Relaxed point defects in TaHf2C3N3Zr3 (P2/m)

Each is one defect in a periodic cell, named by the atoms that it adds and removes. Nearby atoms may have rearranged, and its site needn't be the most stable one. Unless it was free, the lattice is the bulk crystal's, which may come from another functional.

One interstitial H atom (C12HHf8N12Ta4Zr12), relaxed in PBEsol with the lattice free:
49
Lattice="-3.2306 6.4199 4.5588 3.2251 -0.0156 9.1308 0.0107 0.0466 -27.401" pbc="T T T"
N 0.009 3.245 -20.551
Zr -1.615 4.865 -20.554
C 1.669 1.628 -18.261
Hf 0.026 3.236 -18.265
C -1.603 4.859 -18.265
N 3.225 0.03 -16.009
Zr 1.623 1.625 -15.985
N 0.016 3.238 -15.957
Zr -1.597 4.842 -15.982
Ta 0.008 0.027 -13.692
C 1.567 1.629 -13.697
Ta 0.009 3.226 -13.701
C -1.554 4.846 -13.702
Hf -3.209 6.448 -13.705
Ta 0.005 6.437 -13.722
Zr 1.606 1.626 -11.415
N 0.002 3.24 -11.444
Zr -1.613 4.835 -11.421
N -3.216 6.441 -11.395
C 1.621 1.621 -9.131
Hf -0.003 3.228 -9.146
C -1.663 4.828 -9.135
Hf -0.094 6.405 -9.102
N 0.007 3.225 -6.856
Zr -1.63 4.822 -6.851
N 0.01 0.015 -6.844
Zr 1.629 1.61 -6.848
N -0.002 6.436 -6.848
C 1.674 1.612 -4.566
Hf 0.043 3.227 -4.568
C -1.611 4.817 -4.567
Zr 1.625 1.615 -2.277
N 0.011 3.209 -2.269
Zr -1.593 4.814 -2.283
C 1.573 1.605 -0.015
Ta -0.001 3.223 -0.012
C -1.558 4.81 0.003
Hf -3.123 6.386 0.039
Zr 1.595 1.646 2.198
N -0.011 3.206 2.257
Zr -1.6 4.801 2.29
N -3.211 6.417 2.31
N -0.006 6.419 2.256
H 1.621 0.658 3.939
C 1.615 1.62 4.58
Hf -0.038 3.21 4.569
C -1.665 4.816 4.569
Hf -0.013 6.417 4.556
Zr 1.628 1.594 6.881
